Relaxed structures: SiCN2

In SiCN2, every N atom was replaced by P or As. Each began in the structure of SiCN2, and the atoms and the lattice relaxed within its symmetry.

SiCN2 (Pmn21), relaxed in rev-vdW-DF2 (VASP) (doubtful: the result may have an error that comes from the set-up or the analysis):
{"group": "Pmn2_1", "cell": {"a": 2.642, "b": 4.447, "c": 6.141}, "sites": [["C", "2a", 0, 0.7135, 0.8433], ["N", "2a", 0, 0.4621, 0.2983], ["N", "2a", 0, 0.9842, 0.7084], ["Si", "2a", 0, 0.7956, 0.15]]}

SiCP2 (Pmn21), relaxed in rev-vdW-DF2 (VASP) (doubtful: the result may have an error that comes from the set-up or the analysis):
{"group": "Pmn2_1", "cell": {"a": 3.257, "b": 5.552, "c": 6.514}, "sites": [["C", "2a", 0, 0.7101, 0.8532], ["P", "2a", 0, 0.4871, 0.371], ["P", "2a", 0, 0.9266, 0.6368], ["Si", "2a", 0, 0.8039, 0.1391]]}

SiCAs2 (Pmn21), unstable to distortion according to a learned potential, relaxed in rev-vdW-DF2 (VASP) (doubtful: the result may have an error that comes from the set-up or the analysis):
{"group": "Pmn2_1", "cell": {"a": 3.501, "b": 5.841, "c": 6.798}, "sites": [["As", "2a", 0, 0.4944, 0.3799], ["As", "2a", 0, 0.9251, 0.6296], ["C", "2a", 0, 0.7121, 0.8601], ["Si", "2a", 0, 0.8042, 0.1303]]}
